Crystal record: Na3TaS2Se2 (Fmm2)

This crystal was built from Na3NbS2Se2 (Fmm2; itself a constructed crystal) by replacing Nb by Ta.

The geometry is from HSE06 (our DFT code, 420 eV cutoff) under symmetry constraints. Values from r2SCAN (our DFT code), the machine-learned potential PET-OMAD-S and r2SCAN+rVV10 (our DFT code) follow a separate relaxation.

Computing times, on virtual CPUs of a shared AMD EPYC server
Method | k-points | One run
HSE06 (our DFT code) | 4×4×4 | 84 s on 2 CPUs
r2SCAN (our DFT code) | 5×5×5 | 92 s on 1 CPU
r2SCAN+rVV10 (our DFT code) | 5×5×5 | 41 s on 1 CPU
r2SCANh (VASP) | 3×3×3 | not given
PET-OMAD-S | n/a | under 1 s on 1 CPU
One run is the wall time to compute the 8-atom cell from scratch, at fixed geometry with those k-points, plus any analysis of its bands, orbitals and charges, which differs between methods. Semilocal runs correct the energies, forces and stresses of HSE06 (our DFT code) and r2SCANh (VASP) for a coarse k-mesh, and a single run's time leaves them out.

The formation energy's elemental references include the S8 molecule.

data_Na3TaS2Se2
_symmetry_space_group_name_H-M 'Fmm2'
_symmetry_Int_Tables_number 42
_cell_length_a 9.597
_cell_length_b 11.039
_cell_length_c 7.557
_cell_angle_alpha 90
_cell_angle_beta 90
_cell_angle_gamma 90
loop_
_atom_site_label
_atom_site_fract_x
_atom_site_fract_y
_atom_site_fract_z
Na1 0 0 0.9961
Na2 0.25 0.25 0.094
S1 0.3115 0 0.1823
Se1 0 0.1865 0.3337
Ta1 0 0 0.5051

Band gap (eV): HSE06 gives 2.73, r2SCAN gives 2.21, r2SCAN+rVV10 gives 2.16
Formation energy (eV/atom): HSE06 gives −1.172, r2SCAN gives −1.260, PET-OMAD-S gives −1.032, r2SCAN+rVV10 gives −1.261
Volume per atom (Å³): HSE06 gives 25.02, r2SCAN gives 24.71, PET-OMAD-S gives 23.95, r2SCAN+rVV10 gives 24.02
Bulk modulus (GPa): PET-OMAD-S gives 24
Harmonic-mean electron mass (m_e): r2SCAN gives 1.542, r2SCAN+rVV10 gives 1.600
Harmonic-mean hole mass (m_e): r2SCAN gives 0.76, r2SCAN+rVV10 gives 0.73
Shear modulus (GPa): PET-OMAD-S gives 9

In HSE06 the gap is direct. OFR2 in the program VASP has no result, as its relaxation didn't settle in 14 steps.

At 0 K, HSE06 finds no imaginary vibration at the zone centre.